Relaxed crystal structures

Cu2ZnGeS4 (I-42m), relaxed in B3LYP:
{"group": "I-42m", "cell": {"a": 5.388, "c": 10.922}, "sites": [["Cu", "4d", 0, 0.5, 0.25], ["Zn", "2a", 0, 0, 0], ["Ge", "2b", 0, 0, 0.5], ["S", "8i", 0.2398, 0.2398, 0.3761]]}

Cu16Zn8ThGe7S32 (P-42m), relaxed in B3LYP:
{"group": "P-42m", "cell": {"a": 10.864, "c": 10.975}, "sites": [["Th", "1a", 0, 0, 0], ["Ge", "2e", 0.5, 0, 0], ["Ge", "1d", 0.5, 0.5, 0], ["Ge", "4n", 0.2506, 0.2506, 0.5006], ["Zn", "1c", 0, 0, 0.5], ["Zn", "2f", 0.5, 0, 0.5], ["Zn", "1b", 0.5, 0.5, 0.5], ["Zn", "4n", 0.2584, 0.2584, 1.0021], ["Cu", "8o", 0.999, 0.2542, 0.2541], ["Cu", "8o", 0.5008, 0.2498, 0.2511], ["S", "4n", 0.1413, 0.1413, 0.1396], ["S", "4n", 0.3835, 0.3835, 0.1258], ["S", "8o", 0.6194, 0.1207, 0.1238], ["S", "4n", 0.3701, 0.3701, 0.624], ["S", "4n", 0.1303, 0.1303, 0.6245], ["S", "8o", 0.3721, 0.1315, 0.3791]]}

Cu16Zn8ThGe7S32 (P-42m), relaxed in r2SCAN:
{"group": "P-42m", "cell": {"a": 10.652, "c": 10.649}, "sites": [["Th", "1a", 0, 0, 0], ["Ge", "2e", 0.5, 0, 0], ["Ge", "1d", 0.5, 0.5, 0], ["Ge", "4n", 0.2504, 0.2504, 0.5005], ["Zn", "1c", 0, 0, 0.5], ["Zn", "2f", 0.5, 0, 0.5], ["Zn", "1b", 0.5, 0.5, 0.5], ["Zn", "4n", 0.2586, 0.2586, 0.0002], ["Cu", "8o", 0.9982, 0.2537, 0.2534], ["Cu", "8o", 0.5002, 0.25, 0.2515], ["S", "4n", 0.1435, 0.1435, 0.1427], ["S", "4n", 0.3824, 0.3824, 0.1288], ["S", "8o", 0.6202, 0.1219, 0.1272], ["S", "4n", 0.3711, 0.3711, 0.6268], ["S", "4n", 0.1289, 0.1289, 0.6276], ["S", "8o", 0.3732, 0.1299, 0.3762]]}

LaCu16Zn7AlGe7S32 (Cm), relaxed in B3LYP:
{"group": "Cm", "cell": {"a": 15.389, "b": 15.331, "c": 10.995, "beta": 90.04}, "sites": [["La", "2a", -0.0013, 0, 0.0042], ["Al", "2a", 0.2584, 0, 0.0044], ["Ge", "2a", 0.501, 0, -0.0049], ["Ge", "4b", 0.2501, 0.25, 0.0039], ["Ge", "2a", 0.2504, 0, 0.5006], ["Ge", "2a", 0.7494, 0, 0.5013], ["Ge", "4b", 0, 0.2503, 0.4988], ["Zn", "2a", 0.7422, 0, 0.0041], ["Zn", "4b", 0, 0.2556, 0.9944], ["Zn", "2a", -0.0011, 0, 0.5], ["Zn", "2a", 0.5009, 0, 0.5003], ["Zn", "4b", 0.2498, 0.2506, 0.5002], ["Cu", "4b", 0.128, 0.1281, 0.2545], ["Cu", "4b", 0.8727, 0.1266, 0.2541], ["Cu", "4b", 0.1252, 0.1249, 0.7453], ["Cu", "4b", 0.873, 0.1271, 0.7474], ["Cu", "4b", 0.3747, 0.1268, 0.253], ["Cu", "4b", 0.6245, 0.1254, 0.2511], ["Cu", "4b", 0.3756, 0.1241, 0.7471], ["Cu", "4b", 0.6258, 0.1257, 0.7483], ["S", "2a", 0.1512, 0, 0.1388], ["S", "2a", 0.8537, 0, 0.143], ["S", "4b", 0.0002, 0.1423, 0.8578], ["S", "2a", 0.3818, 0, 0.1209], ["S", "2a", 0.6143, 0, 0.1242], ["S", "4b", 0, 0.3827, 0.8727], ["S", "4b", 0.3706, 0.2489, 0.1245], ["S", "4b", 0.1295, 0.2504, 0.1241], ["S", "4b", 0.2516, 0.1247, 0.8804], ["S", "4b", 0.2489, 0.3675, 0.876], ["S", "2a", 0.3704, 0, 0.6228], ["S", "2a", 0.63, 0, 0.6249], ["S", "4b", 0.0001, 0.3705, 0.3754], ["S", "2a", 0.1304, 0, 0.6232], ["S", "2a", 0.8692, 0, 0.6252], ["S", "4b", -0.0001, 0.1299, 0.3739], ["S", "4b", 0.2521, 0.1207, 0.3799], ["S", "4b", 0.7474, 0.1204, 0.3798], ["S", "4b", 0.1205, 0.2513, 0.6201], ["S", "4b", 0.8795, 0.2519, 0.6199]]}

LaCu16Zn8Ge7S31Cl (Cm), relaxed in B3LYP:
{"group": "Cm", "cell": {"a": 15.404, "b": 15.358, "c": 11.003, "beta": 89.95}, "sites": [["La", "2a", 0.0087, 0, 0.0039], ["Zn", "2a", 0.2725, 0, -0.0127], ["Ge", "2a", 0.5035, 0, -0.0013], ["Ge", "4b", 0.2506, 0.2499, 0.0002], ["Ge", "2a", 0.25, 0, 0.5014], ["Ge", "2a", 0.7492, 0, 0.4997], ["Ge", "4b", -0.0003, 0.2516, 0.5002], ["Zn", "2a", 0.7462, 0, 0.0035], ["Zn", "4b", -0.0018, 0.2557, 0.9927], ["Zn", "2a", -0.001, 0, 0.5017], ["Zn", "2a", 0.5006, 0, 0.4998], ["Zn", "4b", 0.2505, 0.2515, 0.5003], ["Cu", "4b", 0.1282, 0.1481, 0.2751], ["Cu", "4b", 0.8728, 0.1261, 0.2509], ["Cu", "4b", 0.1246, 0.1267, 0.7458], ["Cu", "4b", 0.8717, 0.1264, 0.7466], ["Cu", "4b", 0.3769, 0.1258, 0.2497], ["Cu", "4b", 0.6248, 0.1257, 0.2499], ["Cu", "4b", 0.3751, 0.1245, 0.7481], ["Cu", "4b", 0.6258, 0.1249, 0.7486], ["Cl", "2a", 0.1577, 0, 0.1434], ["S", "2a", 0.8613, 0, 0.1376], ["S", "4b", -0.0015, 0.1407, 0.858], ["S", "2a", 0.3868, 0, 0.1244], ["S", "2a", 0.6187, 0, 0.1248], ["S", "4b", 0.0004, 0.3835, 0.8735], ["S", "4b", 0.37, 0.2489, 0.1231], ["S", "4b", 0.129, 0.2497, 0.1215], ["S", "4b", 0.25, 0.1299, 0.8742], ["S", "4b", 0.2487, 0.3692, 0.8761], ["S", "2a", 0.37, 0, 0.6229], ["S", "2a", 0.63, 0, 0.6236], ["S", "4b", 0.0005, 0.3705, 0.3755], ["S", "2a", 0.1299, 0, 0.624], ["S", "2a", 0.8684, 0, 0.624], ["S", "4b", -0.0017, 0.1308, 0.3764], ["S", "4b", 0.2542, 0.1208, 0.3795], ["S", "4b", 0.7483, 0.1203, 0.3781], ["S", "4b", 0.1204, 0.252, 0.62], ["S", "4b", 0.8795, 0.252, 0.6206]]}

BiCu16Zn7AlGe7S32 (Cm), relaxed in B3LYP:
{"group": "Cm", "cell": {"a": 15.4, "b": 15.258, "c": 11.001, "beta": 89.88}, "sites": [["Bi", "2a", 0.0006, 0, 0.0127], ["Al", "2a", 0.2584, 0, 0.0051], ["Ge", "2a", 0.5017, 0, -0.0045], ["Ge", "4b", 0.2499, 0.25, 0.0035], ["Ge", "2a", 0.251, 0, 0.5014], ["Ge", "2a", 0.749, 0, 0.5009], ["Ge", "4b", 0.0001, 0.2499, 0.4992], ["Zn", "2a", 0.7429, 0, 0.0011], ["Zn", "4b", -0.0004, 0.2519, 0.9945], ["Zn", "2a", -0.0007, 0, 0.4987], ["Zn", "2a", 0.5007, 0, 0.5006], ["Zn", "4b", 0.2501, 0.2506, 0.5022], ["Cu", "4b", 0.1295, 0.1287, 0.2557], ["Cu", "4b", 0.8723, 0.1263, 0.2541], ["Cu", "4b", 0.1244, 0.1241, 0.7471], ["Cu", "4b", 0.8718, 0.126, 0.7471], ["Cu", "4b", 0.3753, 0.1267, 0.253], ["Cu", "4b", 0.6245, 0.1255, 0.2507], ["Cu", "4b", 0.3758, 0.1242, 0.7483], ["Cu", "4b", 0.6251, 0.1258, 0.7486], ["S", "2a", 0.1558, 0, 0.1442], ["S", "2a", 0.8542, 0, 0.14], ["S", "4b", -0.0018, 0.1333, 0.861], ["S", "2a", 0.3825, 0, 0.1202], ["S", "2a", 0.6153, 0, 0.1235], ["S", "4b", 0, 0.3813, 0.8733], ["S", "4b", 0.3703, 0.2493, 0.1237], ["S", "4b", 0.1291, 0.25, 0.1232], ["S", "4b", 0.2512, 0.1246, 0.8802], ["S", "4b", 0.2485, 0.3675, 0.8752], ["S", "2a", 0.3706, 0, 0.6236], ["S", "2a", 0.6297, 0, 0.6248], ["S", "4b", 0.0003, 0.3704, 0.3756], ["S", "2a", 0.1302, 0, 0.6224], ["S", "2a", 0.8688, 0, 0.6231], ["S", "4b", 0.0002, 0.13, 0.3733], ["S", "4b", 0.2532, 0.1214, 0.3813], ["S", "4b", 0.7472, 0.1209, 0.3795], ["S", "4b", 0.1198, 0.2504, 0.6217], ["S", "4b", 0.8801, 0.2513, 0.6215]]}

LaCu16Zn8Ge7S31Br (Cm), relaxed in B3LYP:
{"group": "Cm", "cell": {"a": 15.403, "b": 15.407, "c": 11.019, "beta": 90.21}, "sites": [["La", "2a", -0.0092, 0, -0.0121], ["Zn", "2a", 0.2713, 0, -0.0169], ["Ge", "2a", 0.502, 0, -0.0012], ["Ge", "4b", 0.2507, 0.2502, 0.0001], ["Ge", "2a", 0.2502, 0, 0.5008], ["Ge", "2a", 0.7491, 0, 0.5008], ["Ge", "4b", -0.0005, 0.2519, 0.5002], ["Zn", "2a", 0.7431, 0, 0.0062], ["Zn", "4b", -0.001, 0.2573, 0.9942], ["Zn", "2a", -0.0009, 0, 0.5009], ["Zn", "2a", 0.5004, 0, 0.4998], ["Zn", "4b", 0.2503, 0.2512, 0.5002], ["Cu", "4b", 0.127, 0.1477, 0.2728], ["Cu", "4b", 0.8721, 0.1277, 0.2524], ["Cu", "4b", 0.1265, 0.1271, 0.7426], ["Cu", "4b", 0.8733, 0.1268, 0.7471], ["Cu", "4b", 0.3759, 0.1255, 0.2493], ["Cu", "4b", 0.6244, 0.1252, 0.2515], ["Cu", "4b", 0.3756, 0.1246, 0.7476], ["Cu", "4b", 0.6261, 0.1244, 0.7489], ["Br", "2a", 0.1467, 0, 0.1406], ["S", "2a", 0.8569, 0, 0.144], ["S", "4b", 0.0014, 0.1457, 0.8551], ["S", "2a", 0.3848, 0, 0.1233], ["S", "2a", 0.6167, 0, 0.1261], ["S", "4b", 0.0007, 0.3841, 0.8739], ["S", "4b", 0.3703, 0.2488, 0.1231], ["S", "4b", 0.1297, 0.2515, 0.1221], ["S", "4b", 0.2507, 0.131, 0.8728], ["S", "4b", 0.2496, 0.3698, 0.8768], ["S", "2a", 0.3702, 0, 0.6231], ["S", "2a", 0.63, 0, 0.624], ["S", "4b", -0.0003, 0.3706, 0.3758], ["S", "2a", 0.1303, 0, 0.6235], ["S", "2a", 0.8693, 0, 0.6249], ["S", "4b", -0.0019, 0.1316, 0.3772], ["S", "4b", 0.2534, 0.1208, 0.3795], ["S", "4b", 0.7479, 0.1202, 0.3796], ["S", "4b", 0.1208, 0.253, 0.6193], ["S", "4b", 0.8795, 0.2523, 0.6204]]}

BiCu16Zn7AlGe7S32 (P-42m), relaxed in B3LYP:
{"group": "P-42m", "cell": {"a": 10.828, "c": 11.035}, "sites": [["Bi", "1a", 0, 0, 0], ["Ge", "2e", 0.5, 0, 0], ["Ge", "1d", 0.5, 0.5, 0], ["Ge", "4n", 0.2509, 0.2509, 0.4969], ["Al", "1c", 0, 0, 0.5], ["Zn", "2f", 0.5, 0, 0.5], ["Zn", "1b", 0.5, 0.5, 0.5], ["Zn", "4n", 0.2545, 0.2545, 0.0043], ["Cu", "8o", 1.0013, 0.2554, 0.2511], ["Cu", "8o", 0.5011, 0.2503, 0.2492], ["S", "4n", 0.141, 0.141, 0.1423], ["S", "4n", 0.383, 0.383, 0.1249], ["S", "8o", 0.6197, 0.1209, 0.1236], ["S", "4n", 0.3685, 0.3685, 0.624], ["S", "4n", 0.1257, 0.1257, 0.6204], ["S", "8o", 0.3732, 0.131, 0.3786]]}

LaCu15Zn8BeGe7S32 (P1), relaxed in B3LYP:
{"group": "P1", "cell": {"a": 10.818, "b": 10.897, "c": 10.929, "alpha": 89.59, "beta": 89.97, "gamma": 90.06}, "sites": [["La", "1a", 0.011, -0.0009, -0.0042], ["Be", "1a", 0.0095, 0.2613, 0.2565], ["Ge", "1a", 0.4979, 0.0003, 0.0007], ["Ge", "1a", 0.0038, 0.4989, 0.003], ["Ge", "1a", 0.5019, 0.4988, 0.0006], ["Ge", "1a", 0.2491, 0.2467, 0.4999], ["Ge", "1a", 0.7489, 0.7506, 0.4997], ["Ge", "1a", 0.2509, 0.7493, 0.4984], ["Ge", "1a", 0.7515, 0.255, 0.4971], ["Zn", "1a", 0.0022, -0.0018, 0.4987], ["Zn", "1a", 0.5023, -0.0008, 0.498], ["Zn", "1a", -0.0042, 0.5039, 0.4993], ["Zn", "1a", 0.5001, 0.5012, 0.4996], ["Zn", "1a", 0.2545, 0.2607, 0.0092], ["Zn", "1a", 0.7437, 0.7454, 0.0046], ["Zn", "1a", 0.2586, 0.7416, 0.9939], ["Zn", "1a", 0.7435, 0.2489, 0.9987], ["Cu", "1a", -0.0003, 0.7479, 0.2501], ["Cu", "1a", -0.001, 0.2527, 0.7481], ["Cu", "1a", -0.0025, 0.7415, 0.7453], ["Cu", "1a", 0.2503, 0.0038, 0.2538], ["Cu", "1a", 0.7533, 0.0032, 0.2508], ["Cu", "1a", 0.254, -0.0014, 0.7463], ["Cu", "1a", 0.7461, -0.0003, 0.7472], ["Cu", "1a", 0.5011, 0.2501, 0.2511], ["Cu", "1a", 0.4991, 0.7521, 0.2495], ["Cu", "1a", 0.4985, 0.2488, 0.7492], ["Cu", "1a", 0.5008, 0.7501, 0.7491], ["Cu", "1a", 0.2487, 0.5016, 0.2516], ["Cu", "1a", 0.7517, 0.4985, 0.2498], ["Cu", "1a", 0.2505, 0.498, 0.7493], ["Cu", "1a", 0.7494, 0.4991, 0.7505], ["S", "1a", 0.1307, 0.1558, 0.1563], ["S", "1a", 0.8595, 0.8604, 0.1375], ["S", "1a", 0.1454, 0.8496, 0.8521], ["S", "1a", 0.8573, 0.1407, 0.8596], ["S", "1a", 0.3837, 0.3843, 0.1283], ["S", "1a", 0.6175, 0.616, 0.126], ["S", "1a", 0.3851, 0.6138, 0.8739], ["S", "1a", 0.6182, 0.38, 0.8776], ["S", "1a", 0.6172, 0.1196, 0.1261], ["S", "1a", 0.3756, 0.8814, 0.1244], ["S", "1a", 0.122, 0.6201, 0.1246], ["S", "1a", 0.8891, 0.374, 0.1358], ["S", "1a", 0.6166, 0.8804, 0.8762], ["S", "1a", 0.375, 0.1222, 0.8798], ["S", "1a", 0.8783, 0.6145, 0.8799], ["S", "1a", 0.1208, 0.3794, 0.8775], ["S", "1a", 0.3674, 0.3688, 0.6212], ["S", "1a", 0.6298, 0.6297, 0.6244], ["S", "1a", 0.3699, 0.6297, 0.3748], ["S", "1a", 0.6293, 0.3717, 0.3746], ["S", "1a", 0.1286, 0.1292, 0.6254], ["S", "1a", 0.8694, 0.87, 0.6236], ["S", "1a", 0.1296, 0.8688, 0.374], ["S", "1a", 0.8797, 0.1411, 0.3668], ["S", "1a", 0.3722, 0.1315, 0.3785], ["S", "1a", 0.1232, 0.3703, 0.375], ["S", "1a", 0.6301, 0.8712, 0.3762], ["S", "1a", 0.8674, 0.6299, 0.3774], ["S", "1a", 0.3736, 0.8683, 0.6188], ["S", "1a", 0.6303, 0.1323, 0.6168], ["S", "1a", 0.1316, 0.6246, 0.6184], ["S", "1a", 0.869, 0.3735, 0.621]]}

NdCu16Zn7AlGe7S32 (Cm), relaxed in B3LYP:
{"group": "Cm", "cell": {"a": 15.37, "b": 15.32, "c": 10.988, "beta": 90.01}, "sites": [["Nd", "2a", -0.0002, 0, 0.0032], ["Al", "2a", 0.2577, 0, 0.0039], ["Ge", "2a", 0.5011, 0, -0.0048], ["Ge", "4b", 0.2501, 0.2501, 0.0039], ["Ge", "2a", 0.2504, 0, 0.5006], ["Ge", "2a", 0.7494, 0, 0.501], ["Ge", "4b", 0, 0.2502, 0.4989], ["Zn", "2a", 0.7434, 0, 0.0036], ["Zn", "4b", -0.0001, 0.2548, 0.9948], ["Zn", "2a", -0.0011, 0, 0.5001], ["Zn", "2a", 0.5008, 0, 0.5002], ["Zn", "4b", 0.2499, 0.2506, 0.5001], ["Cu", "4b", 0.1278, 0.128, 0.2543], ["Cu", "4b", 0.8731, 0.1263, 0.2534], ["Cu", "4b", 0.1251, 0.1249, 0.746], ["Cu", "4b", 0.8729, 0.1269, 0.7475], ["Cu", "4b", 0.3746, 0.1267, 0.2529], ["Cu", "4b", 0.6246, 0.1252, 0.2509], ["Cu", "4b", 0.3757, 0.1241, 0.7472], ["Cu", "4b", 0.6257, 0.1257, 0.7483], ["S", "2a", 0.149, 0, 0.1369], ["S", "2a", 0.8568, 0, 0.1404], ["S", "4b", -0.0001, 0.1402, 0.8595], ["S", "2a", 0.3813, 0, 0.1209], ["S", "2a", 0.6148, 0, 0.1241], ["S", "4b", 0, 0.3824, 0.873], ["S", "4b", 0.3705, 0.2489, 0.1246], ["S", "4b", 0.1294, 0.2504, 0.1242], ["S", "4b", 0.2516, 0.1248, 0.8803], ["S", "4b", 0.2488, 0.3675, 0.8759], ["S", "2a", 0.3703, 0, 0.6228], ["S", "2a", 0.63, 0, 0.6247], ["S", "4b", 0, 0.3705, 0.3754], ["S", "2a", 0.1303, 0, 0.6233], ["S", "2a", 0.8691, 0, 0.625], ["S", "4b", -0.0001, 0.1299, 0.3741], ["S", "4b", 0.2519, 0.1206, 0.3796], ["S", "4b", 0.7477, 0.1204, 0.3792], ["S", "4b", 0.1204, 0.2511, 0.6205], ["S", "4b", 0.8795, 0.2518, 0.6203]]}

PrCu16Zn7AlGe7S32 (Cm), relaxed in B3LYP:
{"group": "Cm", "cell": {"a": 15.377, "b": 15.324, "c": 10.991, "beta": 90.04}, "sites": [["Pr", "2a", -0.0006, 0, 0.0036], ["Al", "2a", 0.2579, 0, 0.0039], ["Ge", "2a", 0.501, 0, -0.0048], ["Ge", "4b", 0.2501, 0.2501, 0.0039], ["Ge", "2a", 0.2504, 0, 0.5005], ["Ge", "2a", 0.7494, 0, 0.5013], ["Ge", "4b", 0, 0.2502, 0.4989], ["Zn", "2a", 0.7429, 0, 0.004], ["Zn", "4b", -0.0002, 0.2551, 0.9947], ["Zn", "2a", -0.0012, 0, 0.5], ["Zn", "2a", 0.5008, 0, 0.5002], ["Zn", "4b", 0.2498, 0.2506, 0.5001], ["Cu", "4b", 0.1278, 0.1281, 0.2543], ["Cu", "4b", 0.8729, 0.1265, 0.2537], ["Cu", "4b", 0.1253, 0.1248, 0.7456], ["Cu", "4b", 0.8729, 0.127, 0.7475], ["Cu", "4b", 0.3746, 0.1267, 0.2529], ["Cu", "4b", 0.6245, 0.1253, 0.2511], ["Cu", "4b", 0.3756, 0.124, 0.7471], ["Cu", "4b", 0.6257, 0.1257, 0.7483], ["S", "2a", 0.15, 0, 0.1378], ["S", "2a", 0.8554, 0, 0.1416], ["S", "4b", 0.0001, 0.1412, 0.8587], ["S", "2a", 0.3814, 0, 0.1207], ["S", "2a", 0.6146, 0, 0.1243], ["S", "4b", 0, 0.3826, 0.8729], ["S", "4b", 0.3705, 0.2489, 0.1245], ["S", "4b", 0.1294, 0.2505, 0.1242], ["S", "4b", 0.2516, 0.1248, 0.8802], ["S", "4b", 0.2489, 0.3675, 0.8761], ["S", "2a", 0.3703, 0, 0.6227], ["S", "2a", 0.63, 0, 0.6249], ["S", "4b", 0, 0.3705, 0.3754], ["S", "2a", 0.1303, 0, 0.6232], ["S", "2a", 0.8691, 0, 0.6252], ["S", "4b", -0.0001, 0.1299, 0.3741], ["S", "4b", 0.252, 0.1206, 0.3797], ["S", "4b", 0.7475, 0.1203, 0.3795], ["S", "4b", 0.1204, 0.2512, 0.6203], ["S", "4b", 0.8795, 0.2518, 0.6201]]}

PrCu16Zn7AlGe7S32 (P1), relaxed in B3LYP:
{"group": "P1", "cell": {"a": 10.841, "b": 10.796, "c": 11.057, "alpha": 90.27, "beta": 89.89, "gamma": 89.97}, "sites": [["Al", "1a", 0.9976, 0.9927, 0.9913], ["Pr", "1a", -0.0047, 0.2589, 0.2558], ["Ge", "1a", 0.4987, -0.0015, 0.0007], ["Ge", "1a", 0.0027, 0.511, 0.9875], ["Ge", "1a", 0.5001, 0.5024, -0.0007], ["Ge", "1a", 0.2607, 0.2467, 0.5094], ["Ge", "1a", 0.7508, 0.7479, 0.497], ["Ge", "1a", 0.2495, 0.7474, 0.5025], ["Ge", "1a", 0.7414, 0.2528, 0.5147], ["Zn", "1a", 0.0065, 0.9871, 0.5127], ["Zn", "1a", 0.5007, -0.0047, 0.5007], ["Cu", "1a", -0.0085, 0.5032, 0.5072], ["Zn", "1a", 0.5001, 0.5027, 0.4999], ["Zn", "1a", 0.2563, 0.2544, 0.993], ["Zn", "1a", 0.7512, 0.7535, 0.0034], ["Zn", "1a", 0.2489, 0.7532, 0.9969], ["Zn", "1a", 0.7402, 0.2413, 0.983], ["Cu", "1a", -0.0042, 0.7508, 0.2501], ["Cu", "1a", -0.0036, 0.2499, 0.7499], ["Cu", "1a", 0.0046, 0.75, 0.745], ["Cu", "1a", 0.2507, 0.9997, 0.2535], ["Cu", "1a", 0.7472, 0.9951, 0.2443], ["Cu", "1a", 0.2494, -0.0039, 0.751], ["Cu", "1a", 0.7491, -0.0015, 0.7526], ["Cu", "1a", 0.4998, 0.2497, 0.2508], ["Cu", "1a", 0.4997, 0.7508, 0.2499], ["Cu", "1a", 0.4993, 0.2486, 0.7547], ["Cu", "1a", 0.4992, 0.7504, 0.7496], ["Cu", "1a", 0.253, 0.5033, 0.2463], ["Cu", "1a", 0.7466, 0.5042, 0.2553], ["Cu", "1a", 0.251, 0.5047, 0.7473], ["Cu", "1a", 0.75, 0.5022, 0.7473], ["S", "1a", 0.1315, 0.1119, 0.1085], ["S", "1a", 0.881, 0.8805, 0.122], ["S", "1a", 0.1219, 0.8758, 0.8739], ["S", "1a", 0.88, 0.119, 0.8749], ["S", "1a", 0.3817, 0.3804, 0.1223], ["S", "1a", 0.6189, 0.6211, 0.1237], ["S", "1a", 0.3804, 0.6207, 0.8772], ["S", "1a", 0.6175, 0.3837, 0.873], ["S", "1a", 0.6189, 0.121, 0.1222], ["S", "1a", 0.3796, 0.8802, 0.125], ["S", "1a", 0.1186, 0.6198, 0.123], ["S", "1a", 0.8623, 0.3984, 0.0987], ["S", "1a", 0.6184, 0.8788, 0.8778], ["S", "1a", 0.3808, 0.1176, 0.8755], ["S", "1a", 0.879, 0.6262, 0.8699], ["S", "1a", 0.1203, 0.3821, 0.8723], ["S", "1a", 0.3761, 0.3706, 0.6293], ["S", "1a", 0.6294, 0.6313, 0.6224], ["S", "1a", 0.3714, 0.6313, 0.3757], ["S", "1a", 0.6302, 0.3679, 0.3784], ["S", "1a", 0.1323, 0.1303, 0.6271], ["S", "1a", 0.8671, 0.8667, 0.6267], ["S", "1a", 0.1302, 0.8684, 0.3774], ["S", "1a", 0.8527, 0.1117, 0.3985], ["S", "1a", 0.3731, 0.1286, 0.3786], ["S", "1a", 0.1524, 0.3859, 0.3994], ["S", "1a", 0.629, 0.8692, 0.3763], ["S", "1a", 0.8708, 0.6293, 0.3771], ["S", "1a", 0.3708, 0.8692, 0.6229], ["S", "1a", 0.624, 0.1268, 0.6295], ["S", "1a", 0.1309, 0.629, 0.6218], ["S", "1a", 0.8693, 0.3708, 0.6252]]}

Cu16Zn8ThGe7S32 (Cm), relaxed in B3LYP:
{"group": "Cm", "cell": {"a": 15.216, "b": 15.413, "c": 10.966, "beta": 90.9}, "sites": [["Zn", "2a", -0.0102, 0, 0.0037], ["Th", "2a", 0.1903, 0, -0.076], ["Ge", "2a", 0.5041, 0, -0.0152], ["Ge", "4b", 0.2666, 0.2609, -0.0132], ["Ge", "2a", 0.2667, 0, 0.4849], ["Ge", "2a", 0.7637, 0, 0.4867], ["Ge", "4b", 0.0117, 0.2517, 0.4823], ["Zn", "2a", 0.7558, 0, -0.0047], ["Zn", "4b", 0.0168, 0.2483, 0.9811], ["Zn", "2a", 0.0115, 0, 0.4839], ["Zn", "2a", 0.5145, 0, 0.482], ["Zn", "4b", 0.2645, 0.2517, 0.4868], ["Cu", "4b", 0.1408, 0.1312, 0.2388], ["Cu", "4b", 0.8863, 0.1263, 0.2394], ["Cu", "4b", 0.1374, 0.1333, 0.723], ["Cu", "4b", 0.8962, 0.1222, 0.7398], ["Cu", "4b", 0.3836, 0.1198, 0.2232], ["Cu", "4b", 0.6353, 0.1234, 0.2369], ["Cu", "4b", 0.3959, 0.1265, 0.7281], ["Cu", "4b", 0.6398, 0.1218, 0.7375], ["S", "2a", 0.121, 0, 0.1385], ["S", "2a", 0.8748, 0, 0.1264], ["S", "4b", 0.0246, 0.1181, 0.8672], ["S", "2a", 0.3763, 0, 0.0893], ["S", "2a", 0.6236, 0, 0.1117], ["S", "4b", 0.0148, 0.3803, 0.8624], ["S", "4b", 0.3872, 0.2511, 0.1088], ["S", "4b", 0.1473, 0.2527, 0.1099], ["S", "4b", 0.2686, 0.1504, 0.8472], ["S", "4b", 0.2669, 0.377, 0.862], ["S", "2a", 0.3865, 0, 0.6112], ["S", "2a", 0.6438, 0, 0.609], ["S", "4b", 0.0094, 0.3708, 0.3584], ["S", "2a", 0.1472, 0, 0.6134], ["S", "2a", 0.886, 0, 0.6109], ["S", "4b", 0.014, 0.1315, 0.3628], ["S", "4b", 0.2658, 0.1206, 0.3656], ["S", "4b", 0.7612, 0.1199, 0.3651], ["S", "4b", 0.1333, 0.2558, 0.6055], ["S", "4b", 0.8957, 0.2473, 0.6096]]}
